Relaxed structures: V4GaGeC2

In V4GaGeC2, every V atom was replaced by Mo, Hf, Ta or W. Each began in the structure of V4GaGeC2, and the atoms and the lattice relaxed within its symmetry.

V4GaGeC2 (P-6m2), relaxed in r2SCAN (VASP):
{"group": "P-6m2", "cell": {"a": 2.962, "c": 12.4}, "sites": [["C", "2i", "2/3", "1/3", 0.2535], ["Ga", "1a", 0, 0, 0], ["Ge", "1d", "1/3", "2/3", 0.5], ["V", "2g", 0, 0, 0.342], ["V", "2h", "1/3", "2/3", 0.1671]]}

V4GaGeC2 (P-6m2), relaxed in PBEsol (GPAW):
{"group": "P-6m2", "cell": {"a": 2.941, "c": 12.427}, "sites": [["C", "2i", "2/3", "1/3", 0.2532], ["Ga", "1a", 0, 0, 0], ["Ge", "1d", "1/3", "2/3", 0.5], ["V", "2g", 0, 0, 0.3413], ["V", "2h", "1/3", "2/3", 0.1668]]}

V4GaGeC2 (P-6m2), relaxed in AM05 (VASP):
{"group": "P-6m2", "cell": {"a": 2.926, "c": 12.419}, "sites": [["C", "2i", "2/3", "1/3", 0.2533], ["Ga", "1a", 0, 0, 0], ["Ge", "1d", "1/3", "2/3", 0.5], ["V", "2g", 0, 0, 0.3412], ["V", "2h", "1/3", "2/3", 0.167]]}

Mo4GaGeC2 (P-6m2), relaxed in PBEsol (GPAW):
{"group": "P-6m2", "cell": {"a": 3.07, "c": 12.771}, "sites": [["C", "2i", "2/3", "1/3", 0.2528], ["Ga", "1a", 0, 0, 0], ["Ge", "1d", "1/3", "2/3", 0.5], ["Mo", "2g", 0, 0, 0.3429], ["Mo", "2h", "1/3", "2/3", 0.1646]]}

Hf4GaGeC2 (P-6m2), relaxed in PBEsol (GPAW):
{"group": "P-6m2", "cell": {"a": 3.265, "c": 13.692}, "sites": [["C", "2i", "2/3", "1/3", 0.2529], ["Ga", "1a", 0, 0, 0], ["Ge", "1d", "1/3", "2/3", 0.5], ["Hf", "2g", 0, 0, 0.3439], ["Hf", "2h", "1/3", "2/3", 0.1623]]}

Ta4GaGeC2 (P-6m2), relaxed in PBEsol (GPAW):
{"group": "P-6m2", "cell": {"a": 3.16, "c": 12.968}, "sites": [["C", "2i", "2/3", "1/3", 0.2545], ["Ga", "1a", 0, 0, 0], ["Ge", "1d", "1/3", "2/3", 0.5], ["Ta", "2g", 0, 0, 0.3466], ["Ta", "2h", "1/3", "2/3", 0.1634]]}

W4GaGeC2 (P-6m2), relaxed in PBEsol (GPAW):
{"group": "P-6m2", "cell": {"a": 3.087, "c": 12.744}, "sites": [["C", "2i", "2/3", "1/3", 0.2535], ["Ga", "1a", 0, 0, 0], ["Ge", "1d", "1/3", "2/3", 0.5], ["W", "2g", 0, 0, 0.3437], ["W", "2h", "1/3", "2/3", 0.1647]]}

W4GaGeC2 (P-6m2), relaxed in AM05 (VASP):
{"group": "P-6m2", "cell": {"a": 3.08, "c": 12.734}, "sites": [["C", "2i", "2/3", "1/3", 0.2533], ["Ga", "1a", 0, 0, 0], ["Ge", "1d", "1/3", "2/3", 0.5], ["W", "2g", 0, 0, 0.3436], ["W", "2h", "1/3", "2/3", 0.1643]]}

Ta4GaGeC2 (P-6m2), held on the lattice of V4GaGeC2, relaxed in r2SCAN (VASP):
{"group": "P-6m2", "cell": {"a": 2.962, "c": 12.401}, "sites": [["C", "2i", "2/3", "1/3", 0.252], ["Ga", "1a", 0, 0, 0], ["Ge", "1d", "1/3", "2/3", 0.5], ["Ta", "2g", 0, 0, 0.3492], ["Ta", "2h", "1/3", "2/3", 0.1559]]}

Ta4GaGeC2 (P-6m2), held on the lattice of V4GaGeC2, relaxed in PBEsol (GPAW):
{"group": "P-6m2", "cell": {"a": 2.941, "c": 12.427}, "sites": [["C", "2i", "2/3", "1/3", 0.252], ["Ga", "1a", 0, 0, 0], ["Ge", "1d", "1/3", "2/3", 0.5], ["Ta", "2g", 0, 0, 0.3488], ["Ta", "2h", "1/3", "2/3", 0.1563]]}
